Relaxed structures: P63/mmc Re(0001) on Fm-3m Na2Te(111)

13 cells of Re(0001) on 4 of Na2Te(111), with [52-70] along [10-1]; the film is strained by +3.0% and +3.0% in the plane and −1.9% along its normal. The learned potential PET-MAD placed the film on the substrate, for up to three pairs of terminations. DFT then relaxed up to 6 Å on each side of the interface, with the rest of the substrate held and the rest of the film rigid, and the same atoms of each slab alone.

The interface (Na40Re78Te20), relaxed in r2SCAN+rVV10:
138
Lattice="10.2155 0 0 -5.1078 8.8469 0 0 0 44.8" pbc="T T F"
Na 2.556 1.477 7.203
Na 7.664 1.477 7.203
Na 0.002 5.901 7.203
Na 5.11 5.901 7.203
Te 0.004 2.951 8.073
Te 5.112 2.951 8.073
Te -2.55 7.375 8.073
Te 2.558 7.375 8.073
Na 0.007 0.006 9.173
Na 5.115 0.006 9.173
Na -2.547 4.429 9.173
Na 2.561 4.429 9.173
Na -0.004 2.945 11.235
Na 5.103 2.945 11.235
Na -2.558 7.369 11.235
Na 2.549 7.369 11.235
Te 0 0 12.284
Te 5.108 0 12.284
Te -2.554 4.423 12.284
Te 2.554 4.423 12.284
Na 2.554 1.474 13.327
Na 7.662 1.474 13.327
Na 0 5.898 13.327
Na 5.108 5.898 13.327
Na 0 0 15.412
Na 5.108 0 15.412
Na -2.554 4.423 15.412
Na 2.554 4.423 15.412
Te 2.554 1.474 16.454
Te 7.662 1.474 16.454
Te 0 5.898 16.454
Te 5.108 5.898 16.454
Na 0 2.949 17.497
Na 5.108 2.949 17.497
Na -2.554 7.372 17.497
Na 2.554 7.372 17.497
Na 2.554 1.474 19.582
Na 7.662 1.474 19.582
Na 0 5.898 19.582
Na 5.108 5.898 19.582
Te 0 2.949 20.625
Te 5.108 2.949 20.625
Te -2.554 7.372 20.625
Te 2.554 7.372 20.625
Na 5.103 0.013 21.47
Na -2.54 4.42 21.474
Na 2.553 4.424 21.544
Na 5.098 8.836 21.476
Na -2.56 7.37 23.719
Na 0.044 2.865 23.841
Na 5.155 3.025 23.838
Na 2.458 7.378 23.841
Te 4.969 0.205 24.48
Na 2.317 1.469 24.524
Na 7.656 1.474 24.478
Te -2.307 4.432 24.487
Na 5.229 5.697 24.524
Na 0.111 6.101 24.516
Te 4.988 8.626 24.492
Te 2.556 4.425 24.643
Re 0.607 0.589 27.087
Re 6.071 1.907 27.132
Re -1.385 2.656 27.127
Re 1.379 3.314 27.075
Re 4.116 3.973 27.081
Re 6.864 4.665 27.084
Re 2.177 6.009 27.079
Re 0.207 8.045 27.083
Re 2.988 8.733 27.127
Re 3.402 1.222 27.16
Re -0.641 5.308 27.159
Re 4.916 6.768 27.16
Re -2.548 7.381 27.172
Re 2.934 2.843 29.145
Re 0.99 4.901 29.145
Re 3.741 5.558 29.149
Re 2.15 0.135 29.18
Re 4.929 0.782 29.18
Re 7.662 1.486 29.167
Re 0.203 2.172 29.151
Re 5.692 3.529 29.154
Re -1.796 4.2 29.18
Re 6.478 6.237 29.176
Re -0.965 6.929 29.179
Re 1.772 7.599 29.151
Re 4.527 8.317 29.18
Re 6.083 1.936 31.446
Re -1.379 2.613 31.449
Re 1.364 3.294 31.443
Re 4.118 3.971 31.444
Re -0.59 5.326 31.446
Re 2.158 6.016 31.445
Re 4.894 6.699 31.447
Re -2.561 7.375 31.446
Re 2.933 8.734 31.45
Re 0.588 0.57 31.454
Re 3.341 1.264 31.45
Re 6.871 4.656 31.456
Re 0.188 8.056 31.455
Re 2.147 0.132 33.55
Re 4.898 0.813 33.55
Re 7.648 1.493 33.55
Re 0.183 2.174 33.55
Re 2.933 2.854 33.55
Re 5.683 3.535 33.55
Re -1.782 4.215 33.55
Re 0.969 4.896 33.55
Re 3.719 5.576 33.55
Re 6.469 6.257 33.55
Re -0.996 6.937 33.55
Re 1.754 7.618 33.55
Re 4.505 8.299 33.55
Re 0.574 0.586 35.783
Re 3.325 1.267 35.783
Re 6.075 1.947 35.783
Re -1.39 2.628 35.783
Re 1.36 3.309 35.783
Re 4.111 3.989 35.783
Re 6.861 4.67 35.783
Re -0.604 5.35 35.783
Re 2.146 6.031 35.783
Re 4.896 6.711 35.783
Re -2.569 7.392 35.783
Re 0.182 8.072 35.783
Re 2.932 8.753 35.783
Re 2.145 0.132 37.827
Re 4.895 0.813 37.827
Re 7.646 1.493 37.827
Re 0.181 2.174 37.827
Re 2.931 2.854 37.827
Re 5.681 3.535 37.827
Re -1.784 4.215 37.827
Re 0.966 4.896 37.827
Re 3.717 5.576 37.827
Re 6.467 6.257 37.827
Re -0.998 6.937 37.827
Re 1.752 7.618 37.827
Re 4.503 8.298 37.827

The strained slab of P63/mmc Re(0001) alone (Re78), relaxed in r2SCAN+rVV10:
78
Lattice="10.2155 0 0 -5.1078 8.8469 0 0 0 24" pbc="T T F"
Re 0.581 0.547 6.659
Re 3.331 1.228 6.659
Re 6.082 1.909 6.659
Re -1.384 2.589 6.659
Re 1.367 3.27 6.659
Re 4.117 3.95 6.659
Re 6.867 4.631 6.659
Re -0.598 5.311 6.659
Re 2.152 5.992 6.659
Re 4.903 6.672 6.659
Re -2.563 7.353 6.659
Re 0.188 8.033 6.659
Re 2.938 8.714 6.659
Re 2.147 0.097 8.692
Re 4.898 0.778 8.692
Re 7.648 1.458 8.692
Re 0.183 2.139 8.692
Re 2.933 2.819 8.692
Re 5.684 3.5 8.692
Re -1.782 4.18 8.692
Re 0.969 4.861 8.692
Re 3.719 5.541 8.692
Re 6.469 6.222 8.692
Re -0.996 6.902 8.692
Re 1.755 7.583 8.692
Re 4.505 8.264 8.692
Re 0.592 0.556 10.972
Re 3.342 1.237 10.972
Re 6.092 1.917 10.972
Re -1.373 2.598 10.972
Re 1.377 3.279 10.972
Re 4.128 3.959 10.972
Re 6.878 4.639 10.972
Re -0.587 5.32 10.972
Re 2.163 6 10.972
Re 4.913 6.681 10.972
Re -2.552 7.362 10.972
Re 0.198 8.042 10.972
Re 2.949 8.723 10.972
Re 2.159 0.118 13.072
Re 4.909 0.799 13.072
Re 7.66 1.479 13.072
Re 0.195 2.16 13.072
Re 2.945 2.84 13.072
Re 5.695 3.521 13.072
Re -1.77 4.201 13.072
Re 0.98 4.882 13.072
Re 3.731 5.562 13.072
Re 6.481 6.243 13.072
Re -0.984 6.923 13.072
Re 1.766 7.604 13.072
Re 4.516 8.284 13.072
Re 0.586 0.572 15.305
Re 3.336 1.253 15.305
Re 6.087 1.933 15.305
Re -1.378 2.614 15.305
Re 1.372 3.295 15.305
Re 4.122 3.975 15.305
Re 6.873 4.656 15.305
Re -0.593 5.336 15.305
Re 2.158 6.017 15.305
Re 4.908 6.697 15.305
Re -2.557 7.378 15.305
Re 0.193 8.058 15.305
Re 2.943 8.739 15.305
Re 2.157 0.118 17.348
Re 4.907 0.799 17.348
Re 7.657 1.479 17.348
Re 0.192 2.16 17.348
Re 2.943 2.84 17.348
Re 5.693 3.521 17.348
Re -1.772 4.201 17.348
Re 0.978 4.882 17.348
Re 3.728 5.562 17.348
Re 6.479 6.243 17.348
Re -0.986 6.923 17.348
Re 1.764 7.604 17.348
Re 4.514 8.284 17.348
